Relaxed crystal structures

FeSn2(CN)6 (P-3), relaxed in r2SCAN+rVV10:
{"group": "P-3", "cell": {"a": 7.132, "c": 5.217}, "sites": [["Fe", "1a", 0, 0, 0], ["Sn", "2d", "1/3", "2/3", 0.4143], ["C", "6g", 0.0775, 0.2459, 0.8002], ["N", "6g", 0.1217, 0.4038, 0.6859]]}

Ga(NH3)(NH2)F2 (Aem2), relaxed in r2SCAN+rVV10:
{"group": "Aem2", "cell": {"a": 5.541, "b": 5.77, "c": 9.531}, "sites": [["Ga", "4c", 0.7602, 0.25, 0], ["N", "4a", 0, 0, 0.0458], ["N", "4c", 0.663, 0.25, 0.2099], ["F", "4b", 0.5, 0, 0.9745], ["F", "4c", 0.8032, 0.25, 0.8038], ["H", "8d", 0.1037, 0.0924, 0.1139], ["H", "4c", 0.4816, 0.25, 0.2294], ["H", "8d", 0.7291, 0.11, 0.2626]]}

Ga(NH3)(NH2)F2 (Pc), relaxed in r2SCAN+rVV10:
{"group": "Pc", "cell": {"a": 5.74, "b": 5.554, "c": 5.499, "beta": 121.13}, "sites": [["Ga", "2a", 0, 0.7896, 0.25], ["N", "2a", 0.0527, 0.1033, 0.1176], ["N", "2a", 0.4002, 0.6832, 0.4308], ["F", "2a", 0.9303, 0.5765, 0.9488], ["F", "2a", 0.6126, 0.8113, 0.071], ["H", "2a", 0.2512, 0.1403, 0.2663], ["H", "2a", 0.95, 0.2239, 0.1679], ["H", "2a", 0.4376, 0.5024, 0.4557], ["H", "2a", 0.5224, 0.7551, 0.6278], ["H", "2a", 0.4765, 0.7426, 0.3091]]}

Al(NH3)(NH2)F2 (Pc), relaxed in r2SCAN+rVV10:
{"group": "Pc", "cell": {"a": 5.737, "b": 5.361, "c": 5.305, "beta": 119.71}, "sites": [["Al", "2a", 0, 0.7564, 0.25], ["N", "2a", 0.047, 0.0781, 0.1024], ["N", "2a", 0.3972, 0.6865, 0.4285], ["F", "2a", 0.9617, 0.5496, 0.9409], ["F", "2a", 0.6421, 0.7906, 0.064], ["H", "2a", 0.2329, 0.1293, 0.2639], ["H", "2a", 0.9303, 0.1841, 0.155], ["H", "2a", 0.4576, 0.5043, 0.4637], ["H", "2a", 0.5076, 0.7708, 0.6255], ["H", "2a", 0.4697, 0.7558, 0.3013]]}

Zn(NH2)F (Pmm2), relaxed in r2SCAN:
{"group": "Pmm2", "cell": {"a": 3.41, "b": 3.514, "c": 3.926}, "sites": [["Zn", "1a", 0, 0, 0], ["N", "1b", 0, 0.5, 0.2198], ["H", "2f", 0.231, 0.5, 0.3835], ["F", "1c", 0.5, 0, 0.7248]]}

Zn(NH2)F (Pmm2), relaxed in r2SCAN+rVV10:
{"group": "Pmm2", "cell": {"a": 3.403, "b": 3.521, "c": 3.805}, "sites": [["Zn", "1a", 0, 0, 0], ["N", "1b", 0, 0.5, 0.2221], ["H", "2f", 0.2319, 0.5, 0.391], ["F", "1c", 0.5, 0, 0.7153]]}

GaO(NH2) (Pmm2), relaxed in r2SCAN+rVV10:
{"group": "Pmm2", "cell": {"a": 3.165, "b": 3.289, "c": 4.077}, "sites": [["Ga", "1a", 0, 0, 0], ["N", "1b", 0, 0.5, 0.2631], ["H", "2f", 0.2467, 0.5, 0.4233], ["O", "1c", 0.5, 0, 0.7732]]}

GaO(NH2) (P2), relaxed in r2SCAN+rVV10:
{"group": "P2", "cell": {"a": 3.146, "b": 4.138, "c": 3.258, "beta": 98.12}, "sites": [["Ga", "1a", 0, 0, 0], ["O", "1c", 0.5, 0.2268, 0], ["N", "1b", 0, 0.7341, 0.5], ["H", "2e", 0.2499, 0.5772, 0.5773]]}

Mg(NH2)F (Pmm2), relaxed in r2SCAN:
{"group": "Pmm2", "cell": {"a": 3.479, "b": 3.578, "c": 3.979}, "sites": [["Mg", "1a", 0, 0, 0], ["N", "1b", 0, 0.5, 0.2565], ["H", "2f", 0.2292, 0.5, 0.4151], ["F", "1c", 0.5, 0, 0.7926]]}

Zn(NH2)F (P212121), relaxed in r2SCAN+rVV10:
{"group": "P2_12_12_1", "cell": {"a": 5.439, "b": 5.649, "c": 6.057}, "sites": [["Zn", "4a", 0.1833, 0.0704, 0.0867], ["N", "4a", 0.1463, 0.8395, 0.8536], ["H", "4a", 0.0358, 0.3298, 0.6863], ["H", "4a", 0.1985, 0.6718, 0.8945], ["F", "4a", 0.164, 0.6776, 0.3754]]}

Zn(NH2)F (I212121), relaxed in r2SCAN+rVV10:
{"group": "I2_12_12_1", "cell": {"a": 4.448, "b": 5.696, "c": 7.857}, "sites": [["Zn", "4c", 0, 0.25, 0.1679], ["N", "4a", 0.747, 0, 0.25], ["F", "4b", 0.25, 0.0649, 0], ["H", "8d", 0.6059, 0.047, 0.3463]]}
